Relaxed structures from a DFT study of the aqueous cleavage of the Si-C bond of Si(OSiH3)3-CH3 (a cluster model of a low-k organosilicate) by NH2O⁻; 3 further explicit waters

They can include metastable forms and fragments. Learned potentials proposed many of the starting structures.

The reactants' complex (1 C, 20 H, 1 N, 7 O and 4 Si atoms, charge -1, singlet), relaxed in B3LYP-D4 in a continuum of water:
33
pbc="F F F"
Si -1.954 -2.043 -1.088
O -1.354 -0.734 -0.271
Si -0.936 0.835 -0.506
O 0.442 0.847 -1.379
Si 1.475 1.741 -2.302
O -0.586 1.462 0.963
Si -1.194 1.742 2.474
C -2.281 1.772 -1.34
O 2.288 -0.983 1.272
N 2.303 -1.533 -0.05
O 2.458 1.58 1.177
O 0.967 -3.85 0.412
O -0.008 -1.674 2.238
H -0.956 -2.525 -2.07
H -2.252 -3.094 -0.093
H -3.195 -1.651 -1.798
H 2.79 1.065 -2.305
H 0.949 1.817 -3.686
H 1.603 3.111 -1.75
H -2.264 0.764 2.78
H -0.089 1.62 3.449
H -1.751 3.114 2.52
H -1.983 2.822 -1.492
H -2.513 1.333 -2.323
H -3.199 1.758 -0.73
H 1.811 -0.875 -0.666
H 3.275 -1.531 -0.375
H 1.534 1.841 1.037
H 2.407 0.554 1.212
H 1.505 -3.04 0.132
H 0.425 -3.48 1.132
H -0.625 -1.374 1.552
H 0.909 -1.388 1.876

The products' complex (1 C, 20 H, 1 N, 7 O and 4 Si atoms, charge -1, singlet), relaxed in B3LYP-D4 in a continuum of water:
33
pbc="F F F"
Si 0.878 -1.852 1.215
O -0.095 -0.921 0.259
Si 0.283 0.532 -0.521
O 1.95 0.462 0.056
Si 2.906 1.421 0.954
O 0.816 0.379 -2.109
Si 2.333 0.125 -2.689
C -1.51 0.507 3.262
O -1.363 0.642 -1.246
N -2.392 1.115 -0.374
O -2.384 -1.035 -3.011
O 0.03 1.949 0.343
O -2.372 -2.38 -0.501
H 0.011 -2.951 1.711
H 1.998 -2.458 0.456
H 1.41 -1.126 2.391
H 3.08 2.773 0.356
H 2.406 1.599 2.344
H 4.249 0.786 1.036
H 2.931 -1.141 -2.201
H 3.259 1.249 -2.403
H 2.193 0.023 -4.166
H -1.732 -0.331 2.586
H -1.811 0.247 4.287
H -0.432 0.717 3.234
H -2.063 1.396 2.928
H -2.823 0.288 0.055
H -3.104 1.513 -0.992
H -2.497 -2.075 -1.423
H -0.934 2.134 0.351
H -1.938 -0.375 -2.405
H -1.606 -1.844 -0.2
H -1.677 -1.37 -3.582

An intermediate (1 C, 20 H, 1 N, 7 O and 4 Si atoms, charge -1, singlet), relaxed in B3LYP-D4 in a continuum of water:
33
pbc="F F F"
Si 2.8 1.021 -1.259
O 1.209 0.898 -0.872
Si 0.367 -0.338 -0.089
O 0.402 -0.279 1.598
Si 1.498 -0.878 2.664
O 1.843 -1.354 -0.089
Si 2.452 -2.769 -0.584
C -0.65 -1.608 -1.028
O -1.109 0.758 -0.047
N -0.971 2.035 0.568
O -3.353 3.306 0.067
O -2.824 1.398 -2.07
O -3.285 -0.267 1.187
H 2.969 2.357 -1.89
H 3.238 0.001 -2.245
H 3.688 0.965 -0.073
H 2.852 -0.299 2.488
H 1.592 -2.359 2.627
H 1.012 -0.492 4.015
H 3.878 -2.861 -0.169
H 1.732 -3.933 0.006
H 2.399 -2.923 -2.065
H -0.676 -2.553 -0.46
H -1.686 -1.303 -1.23
H -0.164 -1.829 -1.992
H -0.671 1.861 1.534
H -0.171 2.487 0.111
H -2.482 2.874 0.33
H -4.01 2.926 0.668
H -2.145 1.059 -1.436
H -3.231 2.119 -1.553
H -2.486 0.084 0.713
H -4.017 -0.104 0.575

An intermediate (1 C, 20 H, 1 N, 7 O and 4 Si atoms, charge -1, singlet), relaxed in B3LYP-D4 in a continuum of water:
33
pbc="F F F"
Si 0.692 -0.884 -2.867
O 0.922 -0.886 -1.228
Si -0.218 -0.441 -0.028
O -1.254 0.174 -1.434
Si -2.772 0.188 -1.992
O -0.081 1.182 0.482
Si -0.427 2.558 -0.359
C -1.616 -1.563 0.542
O 3.522 -0.269 -0.602
N 3.428 0.062 0.786
O 0.149 -1.176 3.781
O 0.854 -0.992 1.245
O -0.011 1.597 3.254
H -0.446 -1.725 -3.306
H 0.607 0.464 -3.474
H 1.931 -1.515 -3.404
H -2.865 1.117 -3.153
H -3.758 0.644 -0.972
H -3.218 -1.156 -2.459
H -1.879 2.791 -0.554
H 0.083 3.668 0.49
H 0.272 2.629 -1.663
H -1.36 -2.171 1.421
H -2.508 -0.964 0.788
H -1.91 -2.245 -0.274
H 3.617 1.067 0.854
H 4.218 -0.409 1.236
H 0.005 0.681 3.602
H 0 1.461 2.281
H 1.748 -0.575 1.225
H 2.608 -0.559 -0.841
H -0.725 -1.591 3.819
H 0.39 -1.164 2.805

An intermediate (1 C, 20 H, 1 N, 7 O and 4 Si atoms, charge -1, singlet), relaxed in B3LYP-D4 in a continuum of water:
33
pbc="F F F"
Si -1.804 1.005 -1.284
O -0.456 0.127 -1.1
Si 0.565 -0.3 0.355
O -0.17 1.065 1.288
Si 0.472 2.549 1.512
O 1.809 0.813 -0.336
Si 1.95 1.375 -1.85
C 1.8 -0.826 1.736
O 1.221 -1.748 -0.679
N 0.467 -2.139 -1.784
O -0.749 -1.407 0.917
O -1.3 -3.69 -0.222
O -2.453 0.568 2.603
H -1.625 2.453 -1
H -2.93 0.528 -0.433
H -2.245 0.888 -2.703
H 0.568 3.378 0.285
H -0.443 3.272 2.442
H 1.812 2.524 2.158
H 1.945 0.307 -2.891
H 0.935 2.387 -2.254
H 3.274 2.059 -1.959
H 2.639 -1.422 1.339
H 2.244 0.057 2.223
H 1.318 -1.427 2.524
H -0.171 -2.919 -1.517
H 1.086 -2.423 -2.553
H -0.113 -1.313 -2.055
H -1.484 -0.954 1.352
H -1.162 -2.814 0.263
H -2.219 -3.673 -0.527
H -3.163 0.873 2.02
H -1.616 0.825 2.131

A reactant or product on its own (11 H, 1 N, 4 O and 4 Si atoms, singlet), relaxed in B3LYP-D4 in a continuum of water:
20
pbc="F F F"
N -1.612 0.144 1.685
O -0.169 0.273 1.782
Si 0.449 0.259 0.246
O 2.039 0.436 0.415
Si 3.556 -0.182 0.216
O 0.122 -1.145 -0.49
Si -1.025 -2.293 -0.791
O -0.145 1.494 -0.615
Si -1.538 2.253 -1.073
H -1.975 0.957 2.19
H -1.835 -0.672 2.261
H 4.243 -0.169 1.527
H 4.29 0.669 -0.748
H 3.466 -1.569 -0.297
H -1.432 -2.942 0.477
H -0.418 -3.295 -1.695
H -2.204 -1.674 -1.44
H -1.179 3.227 -2.129
H -2.505 1.265 -1.605
H -2.129 2.965 0.084
